Relaxed structures: amorphous SiO2/HfO2 with an oxide layer of 75% Zr and 25% Te

Each slab has the added oxide between SiO2 below and HfO2 above. Learned potentials melted, quenched and relaxed it. DFT then relaxed only its middle, for up to 12 steps.

A slab (Hf24O112Si24Te2Zr6), relaxed in r2SCAN:
168
Lattice="10.5 0 0 0 10.5 0 0 0 29" pbc="T T F"
O 7.79 6.24 5.103
O 10.41 6.859 5.093
O 4.939 6.402 5.155
O 6.233 4.165 5.328
O 9.533 4.225 5.434
O 2.525 7.428 5.478
O 0.733 9.463 5.465
O 2.498 0.951 5.643
O 10.414 1.648 5.75
O 7.831 2.153 5.725
Si 6.339 5.727 5.658
Si 9.263 5.832 5.686
Si 0.988 7.881 5.814
O 5.089 1.95 5.887
Si 1.001 0.464 6.091
Si 6.422 2.822 6.196
Si 9.294 2.764 6.159
Si 3.802 6.824 6.27
Si 3.625 1.691 6.555
O 2.949 3.075 7.042
O 4.55 7.909 7.235
O 3.467 5.588 7.304
O 6.349 5.993 7.265
O 9.305 6.053 7.31
O 0.857 7.606 7.416
O 0.977 0.293 7.697
O 1.061 4.887 7.653
O 7.126 8.416 7.74
O 3.947 0.714 7.788
O 9.174 3.035 7.783
O 6.599 3.22 7.783
Si 2.572 4.368 7.916
Si 0.24 6.236 8.046
Si 5.906 7.375 7.97
O 9.079 9.995 8.429
O 6.504 0.295 8.533
Si 7.905 3.385 8.76
Si 7.565 9.588 8.759
Si 0.071 0.135 9.01
Si 4.964 0.547 9.033
O 2.5 3.648 9.394
O 5.672 7.072 9.535
O 10.354 6.467 9.575
O 0.344 1.681 9.669
O 7.971 4.66 9.72
O 7.946 2.139 9.834
O 4.454 9.739 9.847
O 0.766 9.501 9.95
O 4.841 1.758 10.148
Si 1.262 2.931 10.242
O 7.331 8.979 10.264
O 0.493 4.319 10.674
Si 6.399 7.749 10.815
Si 0.586 5.951 10.931
O 1.742 7.084 11.045
Si 1.345 8.686 11.247
Si 8.049 1.868 11.407
Si 4.262 9.484 11.436
O 1.825 2.326 11.627
Zr 8.438 5.137 11.645
O 8.711 0.437 11.664
O 7.3 6.746 11.652
Si 5.03 1.747 11.781
O 5.226 8.255 11.831
O 2.723 9.31 11.787
O 6.57 2.089 12.092
O 10.091 6.076 12.181
O 4.76 0.246 12.31
O 8.768 3.079 12.254
O 0.249 8.884 12.388
O 4.107 2.743 12.665
Si 2.504 2.933 12.965
O 2.311 4.582 13.117
Zr 9.317 9.858 13.284
O 7.897 5.066 13.638
O 8.618 1.008 14.335
O 1.911 2.288 14.301
Zr 8.026 3.061 14.361
O 8.438 8.531 14.457
O 1.697 6.978 14.74
O 6.132 2.686 14.878
Te 1.581 5.104 14.862
Hf 7.825 6.499 15.049
O 0.055 10.051 15.1
O 9.788 3.317 15.191
O 6.018 7.461 15.356
Te 4.938 8.997 15.351
Zr 0.277 1.646 15.698
O 3.187 4.722 15.83
O 6.336 10.147 15.787
Hf 4.63 2.778 16.041
O 6.921 5.057 16.022
O 9.605 6.341 16.03
Zr 0.461 8.109 16.086
O 3.756 1.042 16.186
Hf 8.36 10.187 16.16
O 9.155 1.329 16.858
O 3.998 8.764 16.983
O 9.294 8.681 17.151
O 1.404 1.658 17.358
O 5.873 1.965 17.546
O 1.265 6.8 17.518
O 1.418 9.33 17.484
O 4.643 4.055 17.707
Hf 2.907 0.194 17.81
O 8.421 4.067 17.91
O 1.226 4.348 17.899
Hf 6.59 5.243 17.963
Hf 3.048 5.512 18.132
Hf 9.944 5.507 18.08
O 7.576 10.197 18.075
O 5.018 6.53 18.258
O 7.89 6.667 18.275
Si 6.306 0.615 18.416
O 4.917 10.355 18.584
O 3.09 1.727 19.215
Hf 1.253 2.79 19.224
Hf 4.645 8.293 19.24
Hf 8.45 8.425 19.181
Hf 1.218 8.197 19.275
O 10.13 1.7 19.447
Hf 8.511 2.714 19.382
Zr 4.832 2.819 19.384
O 10.066 6.952 19.432
O 2.912 6.986 19.471
O 6.693 1.506 19.738
O 3.121 4.234 19.741
O 6.463 4.168 19.738
O 2.903 9.489 19.68
O 10.041 4.211 19.801
O 6.528 8.774 19.813
O 10.099 9.437 19.805
O 1.297 3.015 21.422
O 4.795 3.014 21.422
O 8.296 3.014 21.423
O 1.294 8.265 21.423
O 4.796 8.265 21.425
O 8.296 8.265 21.425
O 1.297 0.29 21.618
O 4.798 0.289 21.617
O 8.296 0.289 21.622
O 1.299 5.54 21.615
O 4.795 5.539 21.618
O 8.297 5.538 21.621
Hf 3.047 4.425 21.907
Hf 6.545 4.426 21.907
Hf 10.047 4.426 21.906
Hf 3.046 9.677 21.907
Hf 6.546 9.675 21.911
Hf 10.046 9.675 21.909
Hf 1.298 1.762 23.005
Hf 4.797 1.76 23.005
Hf 8.296 1.761 23.007
Hf 1.298 7.01 23.005
Hf 4.796 7.01 23.007
Hf 8.297 7.01 23.007
O 3.048 0.614 23.431
O 6.545 0.613 23.436
O 10.047 0.613 23.432
O 3.046 3.054 23.378
O 6.542 3.053 23.377
O 10.047 3.052 23.376
O 3.047 5.863 23.434
O 6.545 5.864 23.431
O 10.05 5.861 23.431
O 3.042 8.304 23.377
O 6.546 8.303 23.383
O 10.046 8.3 23.38

A slab (Hf24O112Si24Te2Zr6), relaxed in r2SCAN:
168
Lattice="10.5 0 0 0 10.5 0 0 0 29" pbc="T T F"
O 7.074 5.351 5.043
O 8.519 3.264 5.114
O 4.987 6.878 5.203
O 9.658 9.838 5.234
O 0.181 1.954 5.382
O 0.359 4.674 5.395
O 10.15 7.222 5.406
O 5.812 2.971 5.481
O 3.707 4.437 5.518
O 2.232 6.563 5.473
O 7.643 7.976 5.484
Si 7.146 3.866 5.711
Si 6.57 6.749 5.693
Si 9.993 3.36 5.806
Si 3.713 6.039 5.866
Si 9.18 8.419 5.91
Si 0.029 0.477 6.034
Si 0.732 6.16 5.974
O 3.584 1.677 6.126
Si 4.358 3.107 6.215
O 1.559 10.446 6.242
Si 2.772 0.63 7.085
O 7.267 3.893 7.336
O 6.54 6.491 7.282
O 9.819 3.483 7.417
O 9.779 0.637 7.478
O 3.912 6.239 7.47
O 9.44 8.628 7.529
O 0.684 6.24 7.604
O 3.672 9.899 7.686
O 4.418 3.445 7.785
O 2.139 1.494 8.313
Si 8.556 4.02 8.291
Si 5.299 6.483 8.294
O 8.817 5.601 8.614
Si 9.726 9.904 8.555
O 5.176 7.985 8.91
Si 10.327 6.118 8.98
Si 3.951 9.042 9.046
Si 4.299 3.958 9.291
O 0.638 9.897 9.33
O 5.19 5.326 9.431
O 2.618 8.188 9.411
O 2.66 3.891 9.468
Si 1.93 2.414 9.62
O 8.514 9.976 9.601
O 8.415 3.208 9.692
O 0.345 2.356 9.823
O 10.495 7.515 9.755
Si 1.191 8.56 10.066
O 0.283 5.082 10.157
O 4.31 10.072 10.244
O 4.883 2.972 10.451
Si 9.526 2.564 10.685
O 2.58 1.878 11.005
Si 8.245 10.28 11.177
O 6.668 0 11.338
O 8.975 1.24 11.412
O 1.355 8.735 11.635
Si 5.122 10.229 11.639
Si 3.938 2.441 11.686
Si 0.077 5.05 11.776
O 9.92 3.503 12.003
O 8.778 9.137 12.168
O 4.605 1.116 12.379
O 9.579 6.139 12.364
O 1.523 5.03 12.46
O 4.981 8.867 12.502
O 3.752 3.708 12.704
O 3.707 6.501 12.78
O 0.891 0.942 13.02
Si 2.967 5.09 13.197
Zr 1.19 9.546 13.395
Si 4.112 7.917 13.525
Zr 8.899 7.626 13.57
O 8.126 1.216 14.008
Hf 10.138 2.102 13.953
O 2.912 8.862 14.029
Te 6.884 2.737 14.237
O 10.475 8.323 14.34
O 8.566 3.603 14.518
O 2.784 5.099 14.78
O 4.998 7.543 14.819
O 7.812 6.415 14.906
O 7.787 8.939 14.963
O 0.791 2.891 15.304
O 10.041 0.632 15.395
O 6.332 1.429 15.64
O 10.207 5.387 15.565
O 6.417 3.922 15.77
Hf 8.03 0.159 15.877
Zr 6.54 7.561 15.983
Hf 8.462 4.922 16.292
Zr 1.49 5.165 16.297
O 1.279 7.215 16.664
Hf 0.317 1.831 17.013
Zr 5.319 2.75 17.101
O 3.531 3.435 17.202
O 8.998 3.205 17.288
O 6.622 9.162 17.273
O 6.741 6.06 17.401
O 9.07 0.546 17.593
O 1.943 0.824 17.657
O 0.981 3.729 17.737
Te 0.909 8.57 17.865
O 5.819 1.07 18.209
O 2.663 5.69 18.174
O 9.378 5.663 18.157
O 2.719 8.789 18.672
O 6.017 3.663 18.76
O 9.434 8.727 18.834
Hf 2.609 3.783 19.023
O 0.128 1.96 19.184
Hf 9.577 3.72 19.181
O 4.872 7.392 19.233
Hf 6.108 9.054 19.184
Hf 6.144 5.724 19.36
Hf 9.424 0.346 19.545
Hf 2.664 0.364 19.46
O 0.876 7.322 19.455
O 3.639 2.157 19.633
Hf 2.93 6.875 19.663
Hf 9.284 6.897 19.69
O 7.333 7.471 19.714
O 8.176 2.227 19.832
Zr 6.246 1.903 19.893
O 0.82 4.521 20.14
O 7.961 4.949 20.128
O 4.156 5.016 20.1
O 4.486 10.042 20.099
O 0.831 10.158 20.133
O 7.514 10.215 20.121
O 2.542 0.871 21.735
O 6.047 0.868 21.735
O 9.545 0.871 21.738
O 2.542 6.122 21.737
O 6.046 6.118 21.732
O 9.547 6.119 21.733
O 2.545 3.592 21.932
O 6.045 3.59 21.925
O 9.546 3.591 21.934
O 2.544 8.843 21.934
O 6.046 8.84 21.928
O 9.544 8.842 21.929
Hf 0.796 4.707 22.221
Hf 4.295 4.706 22.216
Hf 7.796 4.705 22.215
Hf 0.793 9.957 22.221
Hf 4.296 9.955 22.218
Hf 7.795 9.957 22.219
Hf 2.545 2.119 23.321
Hf 6.045 2.12 23.318
Hf 9.544 2.119 23.325
Hf 2.544 7.37 23.322
Hf 6.046 7.368 23.318
Hf 9.544 7.369 23.319
O 0.795 0.825 23.696
O 4.294 0.823 23.69
O 7.795 0.825 23.695
O 0.795 3.268 23.748
O 4.296 3.265 23.744
O 7.791 3.267 23.745
O 0.793 6.074 23.695
O 4.297 6.072 23.691
O 7.796 6.074 23.688
O 0.792 8.517 23.746
O 4.296 8.514 23.745
O 7.794 8.516 23.746

A slab (Hf24O112Si24Te2Zr6), relaxed in r2SCAN:
168
Lattice="10.5 0 0 0 10.5 0 0 0 29" pbc="T T F"
O 1.726 0.815 5.098
O 8.563 4.352 5.152
O 8.873 7.211 5.231
O 9.904 9.843 5.219
O 4.494 1.259 5.297
O 7.326 1.817 5.422
O 9.898 2.016 5.456
O 2.766 3.223 5.479
O 5.592 3.574 5.703
Si 0.227 0.651 5.76
Si 2.967 1.622 5.79
Si 8.563 2.838 5.837
Si 8.208 5.837 5.807
O 6.58 5.995 5.76
Si 5.797 2.002 5.965
O 1.761 5.754 5.984
Si 9.53 8.482 6.047
Si 2.728 4.519 6.433
Si 5.654 4.928 6.568
O 0.451 7.987 6.601
O 4.114 5.325 6.694
Si 1.43 6.865 7.135
O 8.553 8.902 7.26
O 0.432 0.506 7.376
O 2.876 1.287 7.384
O 8.64 5.703 7.378
O 5.712 1.647 7.535
O 8.455 3.114 7.451
O 2.188 3.916 7.848
O 2.737 7.598 7.765
O 6.353 4.644 8.015
Si 7.969 4.474 8.225
Si 1.719 0.686 8.359
O 0.811 6.047 8.387
O 6.681 10.021 8.678
Si 8.082 9.222 8.757
Si 6.195 1.061 8.961
O 1.905 9.707 8.951
Si 1.46 4.725 9.086
Si 2.815 8.404 9.16
O 9.244 10.102 9.506
O 4.288 8.904 9.579
O 1.681 1.606 9.706
O 7.985 7.865 9.711
O 7.278 1.918 9.841
O 8.137 4.602 9.76
O 4.905 0.928 9.919
O 0.222 4.171 10.003
O 2.662 5.026 10.114
O 2.274 7.567 10.427
Si 4.462 10.082 10.688
Si 9.348 4.525 10.799
Si 9.59 10.133 11.094
Si 1.844 1.014 11.23
Si 2.741 6.221 11.202
Si 8.481 7.477 11.236
Si 7.787 2.023 11.411
O 3.089 10.489 11.426
O 0.53 0.145 11.521
O 9.208 6.022 11.454
O 8.908 3.217 11.66
O 9.541 8.626 11.685
O 8.507 0.61 11.783
O 4.214 6.276 11.835
O 5.525 9.602 11.78
O 7.244 7.668 12.271
O 1.961 2.137 12.371
O 1.638 5.988 12.363
O 6.584 2.182 12.453
Si 6.235 8.754 12.95
Te 5.024 5.59 13.546
O 4.046 3.945 13.558
O 5.271 7.858 13.88
O 6.848 9.919 13.937
Si 1.785 5.889 13.963
Zr 2.544 2.726 14.144
Zr 6.09 1.816 14.361
O 1.514 4.38 14.446
O 3.278 6.44 14.397
O 0.665 6.791 14.701
O 4.165 1.596 14.91
Te 0.256 9.097 14.953
O 6.448 3.516 15.075
O 9.08 8.238 15.086
O 9.697 0.183 15.607
O 5.314 5.79 15.583
O 3.52 9.489 15.723
O 1.634 1.608 15.774
Zr 7.721 9.685 15.774
Hf 4.447 7.761 15.86
O 7.001 1.028 16.03
O 8.368 5.229 15.956
Zr 10.071 6.024 16.356
O 6.28 8.438 16.506
O 0.811 8.522 16.61
Hf 3.384 0.758 16.688
Zr 6.641 4.686 16.701
O 0.319 4.137 16.812
Hf 10.43 1.707 17.006
O 3.543 7.191 17.586
O 8.669 2.511 17.651
O 8.947 7.104 17.732
O 5.034 0.426 17.845
O 3.162 2.872 17.764
O 5.979 3.154 17.994
O 7.843 9.875 18.016
O 6.051 6.244 18.074
O 0.898 6.309 18.114
O 10.464 0.137 18.195
Zr 6.951 1.359 18.243
O 2.594 10.157 18.197
Hf 1.656 4.201 18.34
Hf 7.133 7.902 18.399
Hf 1.928 8.259 18.375
O 0.579 2.529 18.834
O 8.511 4.951 19.343
O 3.24 4.907 19.41
Hf 4.467 3.114 19.491
Hf 4.535 6.498 19.518
Hf 9.802 6.503 19.547
Hf 9.342 3.205 19.622
Hf 9.343 9.928 19.603
Hf 4.126 10.308 19.648
O 8.496 1.295 19.875
O 3.253 8.272 19.887
O 5.802 8.295 19.865
O 0.491 8.38 19.889
O 5.845 1.333 20.01
O 0.477 4.738 20.049
O 8.451 8.117 19.956
O 3.285 1.484 20.067
O 5.618 4.796 20.141
O 4.674 3.072 21.666
O 9.924 3.072 21.66
O 4.672 6.575 21.666
O 9.922 6.574 21.661
O 4.671 10.073 21.666
O 9.922 10.072 21.661
O 1.953 3.073 21.859
O 7.201 3.074 21.863
O 1.951 6.573 21.86
O 7.199 6.576 21.864
O 1.95 10.073 21.86
O 7.199 10.074 21.863
Hf 0.839 1.323 22.144
Hf 0.84 4.821 22.144
Hf 6.09 4.824 22.15
Hf 0.838 8.323 22.144
Hf 6.088 1.324 22.151
Hf 6.086 8.325 22.153
Hf 3.425 3.072 23.25
Hf 8.677 3.073 23.247
Hf 3.422 6.572 23.25
Hf 8.675 6.574 23.247
Hf 8.675 10.073 23.247
Hf 3.422 10.073 23.251
O 4.719 1.323 23.623
O 9.97 1.324 23.615
O 4.719 4.822 23.62
O 9.971 4.821 23.615
O 4.718 8.323 23.625
O 9.97 8.324 23.618
O 2.277 1.324 23.673
O 7.53 1.324 23.676
O 2.279 4.823 23.674
O 7.531 4.826 23.675
O 2.277 8.323 23.672
O 7.53 8.325 23.676

A slab (Hf24O112Si24Te2Zr6), relaxed in r2SCAN:
168
Lattice="10.5 0 0 0 10.5 0 0 0 29" pbc="T T F"
O 9.453 1.031 5.123
O 2.692 1.472 5.136
O 0.976 9.902 5.115
O 9.105 8.671 5.322
O 3.424 9.337 5.308
O 3.265 4.152 5.358
O 4.354 6.725 5.381
O 8.498 3.562 5.505
Si 9.963 10.041 5.635
Si 2.359 10.477 5.73
O 0.69 3.065 5.754
O 5.934 4.643 5.793
O 8.193 6.123 5.849
Si 9.647 2.476 5.918
Si 2.338 2.895 5.886
Si 4.397 5.188 5.996
Si 4.208 8.184 6.128
Si 7.524 4.675 6.233
O 5.645 8.907 6.407
Si 8.807 7.499 6.455
O 10.143 7.243 7.318
O 9.979 10.101 7.257
O 2.252 0.192 7.362
O 2.799 2.696 7.442
O 9.347 2.107 7.481
O 3.351 7.867 7.481
O 7.481 0.161 7.609
O 3.961 5.355 7.565
O 7.769 8.031 7.562
Si 6.704 9.219 7.592
O 7.533 4.379 7.82
Si 9.003 0.622 8.038
Si 2.952 1.328 8.307
Si 3.072 6.487 8.317
O 1.5 6.109 8.45
O 4.458 0.77 8.571
Si -0.001 6.646 8.786
O 6.015 9.319 9.082
O 9.369 5.562 9.202
Si 7.878 4.921 9.297
O 9.237 0.512 9.555
Si 5.471 0.228 9.696
O 6.7 5.965 9.739
O 3.947 6.543 9.74
O 2.206 1.505 9.759
O 6.498 1.475 9.924
O 0.101 7.633 10.073
O 8.002 3.621 10.281
Si 5.323 6.289 10.611
Si 7.38 2.307 10.991
Si 9.335 0.146 11.09
O 4.768 10.446 11.119
Si 1.567 1.386 11.251
O 0.388 0.315 11.391
O 8.944 9.131 11.424
O 5.208 4.941 11.542
Si 10.008 7.895 11.571
O 8.332 1.224 11.718
O 5.538 7.477 11.687
O 1.06 2.81 11.821
O 9.183 6.657 12.169
O 2.603 0.679 12.318
O 6.523 2.832 12.254
Te 4.381 1.189 12.632
O 0.716 8.287 12.596
Si 6.096 4.324 12.746
O 7.431 5.101 13.189
Si 0.38 3.095 13.319
O 10.119 4.522 13.255
Si 8.965 5.634 13.419
Zr 5.378 8.253 13.512
O 5.324 10.319 13.578
O 9.773 1.985 13.659
O 5.064 4.064 13.948
Si 0.52 8.852 14.113
O 9.378 9.054 14.271
O 1.578 2.979 14.401
O 3.748 7.754 14.393
O 0.938 10.41 14.421
O 3.826 1.359 14.68
O 6.838 7.979 14.741
O 9.08 6.322 14.88
Hf 9.333 0.61 15.004
O 7.394 0.784 15.023
O 1.174 7.936 15.251
Zr 1.938 1.354 15.591
Zr 5.585 0.707 15.675
Te 4.321 4.164 15.724
Zr 8.442 7.939 15.863
O 5.316 5.682 16.126
Hf 3.012 8.241 16.191
O 4.912 9.406 16.203
O 10.424 1.756 16.285
O 5.52 2.739 16.255
O 9.331 9.75 16.655
O 2.162 9.93 16.827
O 2.337 2.064 17.407
O 9.508 7.433 17.726
O 1.668 7.478 17.816
O 6.893 7.747 17.788
O 6.831 0.64 17.866
O 4.429 0.756 17.896
O 4.27 4.178 17.93
O 9.561 4.299 17.919
O 1.56 4.429 17.92
O 4.222 7.664 17.875
Zr 0.346 9.294 17.987
Hf 0.363 2.641 18.062
O 6.762 4.202 18.155
Zr 5.511 5.931 18.247
Hf 5.412 9.436 18.273
Hf 5.479 2.478 18.408
Hf 0.231 5.905 18.363
O 0.685 0.643 18.63
Hf 2.709 0.798 19.227
O 9.189 2.275 19.311
O 9.209 9.438 19.419
Hf 8.083 0.608 19.498
Hf 8.21 4.146 19.472
Hf 2.853 4.194 19.482
Hf 2.871 7.682 19.537
Hf 8.143 7.661 19.452
O 3.906 9.507 19.601
O 3.97 2.429 19.748
O 4.043 5.925 19.706
O 9.288 5.953 19.809
O 1.463 2.617 19.915
O 6.757 6.062 19.906
O 1.424 9.153 19.875
O 6.699 9.389 19.918
O 6.764 2.36 19.973
O 1.49 5.965 19.973
O 2.63 0.683 21.592
O 7.88 0.683 21.594
O 2.629 4.177 21.59
O 7.879 4.179 21.595
O 2.628 7.682 21.588
O 7.877 7.681 21.593
O 0.102 0.686 21.789
O 5.351 0.678 21.782
O 0.1 4.181 21.786
O 5.351 4.175 21.787
O 0.1 7.682 21.788
O 5.35 7.677 21.785
Hf 1.219 2.434 22.076
Hf 6.469 2.427 22.075
Hf 1.214 5.931 22.072
Hf 6.465 5.927 22.076
Hf 1.216 9.433 22.074
Hf 6.467 9.428 22.075
Hf 3.883 0.677 23.176
Hf 9.132 0.682 23.179
Hf 3.88 4.175 23.176
Hf 9.132 4.179 23.179
Hf 3.878 7.676 23.173
Hf 9.128 7.68 23.178
O 2.584 5.932 23.543
O 2.585 9.428 23.547
O 2.588 2.431 23.552
O 5.03 2.424 23.601
O 7.837 2.431 23.552
O 10.28 2.433 23.605
O 5.025 5.925 23.6
O 7.834 5.934 23.55
O 10.276 5.929 23.601
O 5.027 9.427 23.597
O 7.835 9.431 23.55
O 10.277 9.432 23.6

A slab (Hf24O112Si24Te2Zr6), relaxed in r2SCAN:
168
Lattice="10.5 0 0 0 10.5 0 0 0 29" pbc="T T F"
O 9.097 1.572 5.012
O 8.231 4.339 5.1
O 7.171 6.848 5.102
O 8.261 9.441 5.157
O 0.413 10.182 5.401
Si 9.341 0.075 5.663
Si 8.939 3.014 5.804
O 5.529 4.785 5.772
Si 7.1 5.345 5.782
Si 7.196 8.347 5.79
O 5.653 8.899 5.807
O 3.192 10.084 5.753
O 5.599 0.946 5.986
O 2.897 3.779 6.225
O 10.487 3.394 6.314
Si 4.717 10.113 6.373
Si 1.708 10.411 6.385
O 1.726 1.472 6.823
O 7.702 2.66 6.827
Si 4.393 4.19 6.831
Si 1.526 3.075 6.889
Si 6.295 1.896 7.124
O 9.164 0.213 7.28
O 7.541 5.536 7.342
O 7.702 8.119 7.319
O 5.116 2.912 7.526
O 1.435 9.415 7.641
O 4.487 10.1 7.982
O 4.138 5.215 8.063
O 6.744 0.899 8.316
Si 7.386 6.855 8.286
O 1.603 3.578 8.422
Si 8.28 0.438 8.601
O 5.848 6.997 8.784
Si 1.784 9.701 9.23
O 8.915 1.692 9.425
Si 4.833 5.793 9.384
O 1.145 5.977 9.398
Si 4.535 0.227 9.503
Si 0.748 4.412 9.539
O 8.338 6.601 9.543
O 9.632 4.1 9.626
O 2.926 0.246 9.725
O 8.411 9.75 9.678
O 0.442 10.355 9.824
O 2.105 8.321 9.939
O 5.021 1.725 9.984
O 5.415 4.481 10.195
O 3.696 6.395 10.332
O 5.364 9.598 10.316
Si 2.124 6.801 10.433
Si 8.848 2.911 10.467
Si 9.749 9.689 10.636
Si 5.58 2.992 10.855
O 9.927 8.118 10.886
O 7.262 2.981 11.007
O 1.359 4.001 10.961
Si 8.636 7.134 11.041
O 7.332 8.021 11.463
Si 6.295 9.251 11.585
O 9.781 2.674 11.801
O 7.054 0.211 11.863
O 1.64 6.616 11.956
O 9.112 6.08 12.146
O 9.739 10.39 12.098
O 4.72 2.797 12.28
Si 0.726 3.332 12.288
O 1.967 2.352 12.657
O 5.412 8.944 12.862
Si 3.444 2.501 13.326
Zr 0.295 6.435 13.353
Te 7.642 0.994 13.47
O 0.435 4.356 13.497
Si 10.075 9.873 13.625
O 0.193 8.431 13.694
O 3.43 1.057 14.163
O 8.451 9.839 14.173
O 3.17 8.356 14.31
O 0.36 0.569 14.358
O 6.069 0.963 14.372
Zr 4.57 9.789 14.418
O 3.412 3.658 14.457
O 8.767 6.928 14.799
Te 8.032 5.27 15.299
O 1.337 6.188 15.303
Zr 1.818 0.682 15.741
Hf 2.411 4.505 15.944
O 5.9 9.234 15.872
Hf 2.429 7.839 15.999
Zr 7.734 8.38 16.137
O 1.297 2.645 16.21
O 3.746 6.047 16.199
O 6.671 6.256 16.151
O 0.987 9.335 16.22
O 3.471 9.948 16.25
O 9.278 4.943 16.632
O 8.738 9.884 16.8
O 3.72 3.982 17.651
Hf 5.064 6.153 17.711
O 8.953 7.555 17.713
O 3.733 7.934 17.718
O 1.269 4.615 17.843
Hf 4.893 9.754 17.764
O 1.213 0.734 17.868
O 3.823 1.133 17.925
O 6.314 7.974 17.946
O 6.307 0.84 18.02
Hf 0.188 2.658 18.029
O 6.281 4.378 18.023
Zr 10.327 9.566 18.007
O 1.068 7.652 18.07
Hf 10.239 6.005 18.346
Zr 5.141 2.605 18.422
O 9.292 1.317 18.477
O 9.427 3.982 18.902
O 3.747 6.068 19.375
Hf 7.698 0.653 19.487
Hf 2.56 0.805 19.494
Hf 2.612 4.398 19.467
Hf 2.539 7.851 19.474
Hf 7.672 7.86 19.497
O 3.722 9.617 19.517
Hf 7.632 4.517 19.569
O 8.946 9.47 19.578
O 1.254 2.613 19.77
O 8.905 6.203 19.817
O 6.72 2.599 19.933
O 3.841 2.694 19.933
O 6.402 6.158 19.948
O 1.221 9.606 19.909
O 1.212 6.025 19.992
O 6.446 9.571 19.999
O 2.369 0.851 21.612
O 7.621 0.859 21.619
O 7.621 4.349 21.619
O 2.371 4.355 21.613
O 2.371 7.853 21.617
O 7.62 7.853 21.618
O 5.093 0.854 21.808
O 10.342 0.853 21.807
O 5.093 4.352 21.811
O 10.344 4.354 21.81
O 5.094 7.853 21.812
O 10.342 7.854 21.811
Hf 0.958 2.604 22.094
Hf 6.211 2.603 22.104
Hf 0.959 6.104 22.099
Hf 6.208 6.102 22.101
Hf 0.958 9.604 22.098
Hf 6.208 9.605 22.099
Hf 3.621 0.852 23.197
Hf 8.874 0.853 23.202
Hf 3.621 4.351 23.2
Hf 8.874 4.352 23.203
Hf 3.622 7.852 23.201
Hf 8.873 7.853 23.201
O 2.328 2.604 23.567
O 4.769 2.601 23.626
O 7.578 2.606 23.581
O 10.022 2.602 23.623
O 2.328 6.104 23.574
O 4.769 6.102 23.626
O 7.578 6.104 23.574
O 10.02 6.103 23.625
O 2.328 9.607 23.572
O 4.769 9.603 23.623
O 7.578 9.607 23.572
O 10.02 9.603 23.625
